Relaxed structures from a DFT study of the reaction SiH4(g) + Cl* → H* + SiH3Cl(g) (exchange with a surface group; the two bonds swap partners) at a surface Si atom on Cl-covered Si(111)

They can include metastable forms and reference structures, such as a clean host or a free molecule. Learned potentials proposed many of the starting structures, and made any amorphous part.

A slab (Cl9H9Si72), relaxed in r2SCAN+rVV10 with the first 27 atoms held:
90
Lattice="11.5311 0 0 -5.7655 9.9862 0 0 0 30" pbc="T T F"
H 0 0 6
H 3.844 0 6
H 7.687 0 6
H -1.922 3.329 6
H 1.922 3.329 6
H 5.765 3.329 6
H -3.844 6.657 6
H 0 6.657 6
H 3.844 6.657 6
Si 0 0 7.49
Si 3.844 0 7.49
Si 7.687 0 7.49
Si -1.922 3.329 7.49
Si 1.922 3.329 7.49
Si 5.765 3.329 7.49
Si -3.844 6.657 7.49
Si 0 6.657 7.49
Si 3.844 6.657 7.49
Si 0 2.219 8.275
Si 3.844 2.219 8.275
Si 7.687 2.219 8.275
Si -1.922 5.548 8.275
Si 1.922 5.548 8.275
Si 5.766 5.548 8.275
Si -3.844 8.877 8.275
Si 0 8.877 8.275
Si 3.844 8.877 8.275
Si 0 2.219 10.624
Si 3.844 2.219 10.624
Si 7.688 2.219 10.624
Si -1.921 5.548 10.624
Si 1.922 5.548 10.624
Si 5.766 5.548 10.624
Si -3.843 8.876 10.624
Si 0 8.876 10.624
Si 3.844 8.876 10.624
Si 1.923 1.109 11.409
Si 5.766 1.109 11.409
Si 9.61 1.109 11.409
Si 0.001 4.438 11.409
Si 3.845 4.438 11.409
Si 7.688 4.438 11.409
Si -1.921 7.767 11.41
Si 1.923 7.767 11.409
Si 5.766 7.767 11.409
Si 1.923 1.109 13.762
Si 5.767 1.109 13.762
Si 9.611 1.109 13.762
Si 0.001 4.437 13.762
Si 3.845 4.438 13.762
Si 7.689 4.438 13.762
Si -1.92 7.766 13.762
Si 1.923 7.766 13.762
Si 5.767 7.766 13.762
Si 3.846 -0.001 14.548
Si -1.92 3.328 14.548
Si 1.924 3.328 14.548
Si 5.768 3.328 14.548
Si -3.842 6.656 14.548
Si 0.002 6.657 14.548
Si 3.846 6.656 14.548
Si -5.763 9.985 14.548
Si 1.924 9.985 14.548
Si -1.92 3.327 16.904
Si 1.924 3.327 16.904
Si 5.768 3.328 16.904
Si -3.842 6.656 16.904
Si 0.002 6.656 16.904
Si 3.846 6.656 16.904
Si -5.764 9.985 16.904
Si -1.92 9.985 16.904
Si 1.924 9.985 16.904
Si 0.002 2.217 17.674
Si 3.846 2.218 17.674
Si 7.69 2.217 17.674
Si -1.92 5.546 17.674
Si 1.924 5.546 17.674
Si 5.768 5.546 17.674
Si -3.841 8.875 17.674
Si 0.002 8.875 17.674
Si 3.846 8.875 17.674
Cl 0.003 2.217 19.736
Cl 3.847 2.218 19.736
Cl 7.691 2.218 19.736
Cl -1.918 5.547 19.736
Cl 1.925 5.546 19.736
Cl 5.769 5.546 19.736
Cl -3.841 8.875 19.736
Cl 0.003 8.876 19.736
Cl 3.846 8.875 19.736

A slab (Cl9H13Si73), relaxed in r2SCAN+rVV10 with the first 27 atoms held:
95
Lattice="11.5311 0 0 -5.7655 9.9862 0 0 0 30" pbc="T T F"
H 0 0 6
H 3.844 0 6
H 7.687 0 6
H -1.922 3.329 6
H 1.922 3.329 6
H 5.765 3.329 6
H -3.844 6.657 6
H 0 6.657 6
H 3.844 6.657 6
Si 0 0 7.49
Si 3.844 0 7.49
Si 7.687 0 7.49
Si -1.922 3.329 7.49
Si 1.922 3.329 7.49
Si 5.765 3.329 7.49
Si -3.844 6.657 7.49
Si 0 6.657 7.49
Si 3.844 6.657 7.49
Si 0 2.219 8.275
Si 3.844 2.219 8.275
Si 7.687 2.219 8.275
Si -1.922 5.548 8.275
Si 1.922 5.548 8.275
Si 5.766 5.548 8.275
Si -3.844 8.877 8.275
Si 0 8.877 8.275
Si 3.844 8.877 8.275
Si 0 2.219 10.624
Si 3.845 2.219 10.624
Si 7.687 2.22 10.624
Si -1.922 5.549 10.625
Si 1.923 5.549 10.623
Si 5.766 5.549 10.624
Si -3.843 8.877 10.624
Si 0 8.877 10.624
Si 3.844 8.877 10.624
Si 1.923 1.109 11.41
Si 5.766 1.11 11.409
Si 9.61 1.11 11.41
Si 0.001 4.439 11.411
Si 3.845 4.438 11.41
Si 7.688 4.439 11.41
Si -1.92 7.768 11.411
Si 1.922 7.768 11.41
Si 5.766 7.768 11.41
Si 1.924 1.111 13.763
Si 5.766 1.11 13.762
Si 9.609 1.11 13.763
Si 0.001 4.438 13.764
Si 3.844 4.44 13.761
Si 7.688 4.439 13.763
Si -1.92 7.769 13.763
Si 1.922 7.768 13.762
Si 5.768 7.769 13.762
Si 0.002 0.001 14.549
Si 7.689 0.001 14.549
Si -1.921 3.328 14.549
Si 1.923 3.329 14.55
Si 5.767 3.329 14.547
Si -3.842 6.658 14.548
Si 3.845 6.658 14.547
Si 3.845 0.001 14.552
Si 0.001 6.659 14.55
Si 0.002 0.001 16.906
Si 3.845 0.001 16.909
Si 7.688 0 16.906
Si -1.92 3.329 16.905
Si 1.924 3.329 16.906
Si 5.767 3.327 16.902
Si -3.841 6.659 16.904
Si 0.001 6.657 16.907
Si 3.845 6.658 16.902
Si 0.002 2.22 17.677
Si 3.847 2.221 17.679
Si 7.689 2.219 17.675
Si -1.921 5.548 17.676
Si 1.924 5.548 17.676
Si 5.769 5.547 17.668
Si -3.843 8.876 17.679
Si 0.002 8.876 17.679
Si 3.846 8.876 17.674
Cl 0.003 2.22 19.739
Cl 3.848 2.23 19.741
Cl 7.688 2.223 19.737
Cl -1.923 5.548 19.738
Cl 5.768 5.546 19.73
Cl 1.931 5.552 19.738
Cl -3.851 8.872 19.741
Cl 0.003 8.879 19.742
Cl 3.844 8.872 19.737
H 5.214 7.287 22.443
H 4.018 5.184 22.493
H 2.798 7.271 22.563
Si 4.035 6.578 22.992
H 4.109 6.572 24.472

A slab (Cl9H13Si73), relaxed in r2SCAN+rVV10 with the first 27 atoms held:
95
Lattice="11.5311 0 0 -5.7655 9.9862 0 0 0 30" pbc="T T F"
H 0 0 6
H 3.844 0 6
H 7.687 0 6
H -1.922 3.329 6
H 1.922 3.329 6
H 5.765 3.329 6
H -3.844 6.657 6
H 0 6.657 6
H 3.844 6.657 6
Si 0 0 7.49
Si 3.844 0 7.49
Si 7.687 0 7.49
Si -1.922 3.329 7.49
Si 1.922 3.329 7.49
Si 5.765 3.329 7.49
Si -3.844 6.657 7.49
Si 0 6.657 7.49
Si 3.844 6.657 7.49
Si 0 2.219 8.275
Si 3.844 2.219 8.275
Si 7.687 2.219 8.275
Si -1.922 5.548 8.275
Si 1.922 5.548 8.275
Si 5.766 5.548 8.275
Si -3.844 8.877 8.275
Si 0 8.877 8.275
Si 3.844 8.877 8.275
Si 0 2.219 10.623
Si 3.845 2.219 10.624
Si 7.688 2.22 10.624
Si -1.922 5.549 10.625
Si 1.923 5.549 10.623
Si 5.766 5.55 10.624
Si -3.843 8.877 10.624
Si 0 8.878 10.625
Si 3.845 8.877 10.624
Si 1.923 1.109 11.41
Si 5.766 1.11 11.409
Si 9.61 1.11 11.41
Si 0.001 4.439 11.41
Si 3.845 4.438 11.41
Si 7.688 4.439 11.41
Si -1.92 7.768 11.411
Si 1.923 7.768 11.41
Si 5.766 7.768 11.41
Si 1.923 1.111 13.762
Si 5.767 1.111 13.762
Si 9.61 1.11 13.763
Si 0.001 4.438 13.764
Si 3.845 4.44 13.762
Si 7.688 4.439 13.763
Si -1.921 7.769 13.762
Si 1.923 7.768 13.762
Si 5.768 7.769 13.763
Si 3.845 0.002 14.549
Si 7.689 0.001 14.548
Si -1.92 3.328 14.55
Si 1.923 3.329 14.548
Si 5.767 3.33 14.55
Si 0.002 6.659 14.548
Si 3.846 6.658 14.549
Si 0.002 0.001 14.55
Si -3.842 6.658 14.55
Si 0.002 0.001 16.907
Si 3.845 0.002 16.905
Si 7.689 0.001 16.905
Si -1.92 3.33 16.906
Si 1.924 3.328 16.904
Si 5.768 3.329 16.906
Si -3.842 6.658 16.907
Si 0.001 6.658 16.904
Si 3.846 6.658 16.905
Si 0.002 2.22 17.677
Si 3.846 2.221 17.677
Si 7.69 2.219 17.676
Si -1.92 5.548 17.676
Si 1.924 5.548 17.672
Si 5.768 5.548 17.676
Si -3.841 8.877 17.677
Si 0.002 8.877 17.675
Si 3.846 8.877 17.677
Cl 0.004 2.221 19.74
Cl 3.845 2.223 19.739
Cl 7.69 2.221 19.738
Cl -1.915 5.55 19.738
Cl 1.925 5.546 19.734
Cl 5.769 5.549 19.738
Cl -3.84 8.878 19.739
Cl 0.002 8.879 19.737
Cl 3.843 8.876 19.739
H -0.151 6.767 22.088
H 1.787 5.62 22.975
Si 0.629 6.48 23.314
H 1.115 7.751 23.899
H -0.232 5.78 24.295

A slab (Cl8H10Si72), relaxed in r2SCAN+rVV10 with the first 27 atoms held:
90
Lattice="11.5311 0 0 -5.7655 9.9862 0 0 0 30" pbc="T T F"
H 0 0 6
H 3.844 0 6
H 7.687 0 6
H -1.922 3.329 6
H 1.922 3.329 6
H 5.765 3.329 6
H -3.844 6.657 6
H 0 6.657 6
H 3.844 6.657 6
Si 0 0 7.49
Si 3.844 0 7.49
Si 7.687 0 7.49
Si -1.922 3.329 7.49
Si 1.922 3.329 7.49
Si 5.765 3.329 7.49
Si -3.844 6.657 7.49
Si 0 6.657 7.49
Si 3.844 6.657 7.49
Si 0 2.219 8.275
Si 3.844 2.219 8.275
Si 7.687 2.219 8.275
Si -1.922 5.548 8.275
Si 1.922 5.548 8.275
Si 5.766 5.548 8.275
Si -3.844 8.877 8.275
Si 0 8.877 8.275
Si 3.844 8.877 8.275
Si 0.001 2.217 10.623
Si 3.845 2.217 10.624
Si 7.688 2.219 10.625
Si -1.922 5.548 10.625
Si 1.924 5.548 10.622
Si 5.767 5.548 10.624
Si -3.843 8.877 10.625
Si -0.001 8.876 10.625
Si 3.846 8.875 10.624
Si 1.924 1.108 11.411
Si 5.766 1.108 11.408
Si 9.611 1.109 11.408
Si 0.001 4.437 11.407
Si 3.845 4.436 11.408
Si 7.689 4.438 11.409
Si -1.921 7.766 11.411
Si 1.923 7.767 11.407
Si 5.767 7.766 11.411
Si 1.925 1.111 13.765
Si 5.767 1.107 13.76
Si 9.61 1.107 13.761
Si 0.002 4.436 13.759
Si 3.845 4.438 13.758
Si 7.688 4.437 13.762
Si -1.919 7.766 13.763
Si 1.923 7.765 13.758
Si 5.769 7.768 13.765
Si -1.919 3.326 14.544
Si 1.923 3.329 14.547
Si 5.768 3.327 14.544
Si 0.003 6.655 14.545
Si 3.846 6.655 14.546
Si 1.924 9.984 14.543
Si 0.003 0 14.551
Si -3.841 6.656 14.551
Si -1.92 9.985 14.551
Si 0.003 -0.001 16.909
Si 3.847 0 16.909
Si -1.92 3.327 16.899
Si 1.925 3.34 16.901
Si 5.768 3.327 16.9
Si 0.013 6.649 16.899
Si 3.836 6.65 16.899
Si -3.841 6.655 16.91
Si 1.924 9.984 16.899
Si 0.007 2.223 17.667
Si 3.843 2.223 17.669
Si 7.691 2.216 17.669
Si -1.912 5.547 17.665
Si 1.925 5.548 17.701
Si 5.762 5.548 17.666
Si -3.839 8.875 17.678
Si 0.005 8.868 17.667
Si 3.845 8.869 17.665
H 1.927 5.551 19.19
Cl 7.684 2.218 19.733
Cl 0.023 2.255 19.733
Cl 3.838 2.254 19.734
Cl -1.883 5.548 19.731
Cl 5.732 5.545 19.731
Cl 0.025 8.848 19.733
Cl 3.824 8.836 19.73
Cl -3.842 8.868 19.741
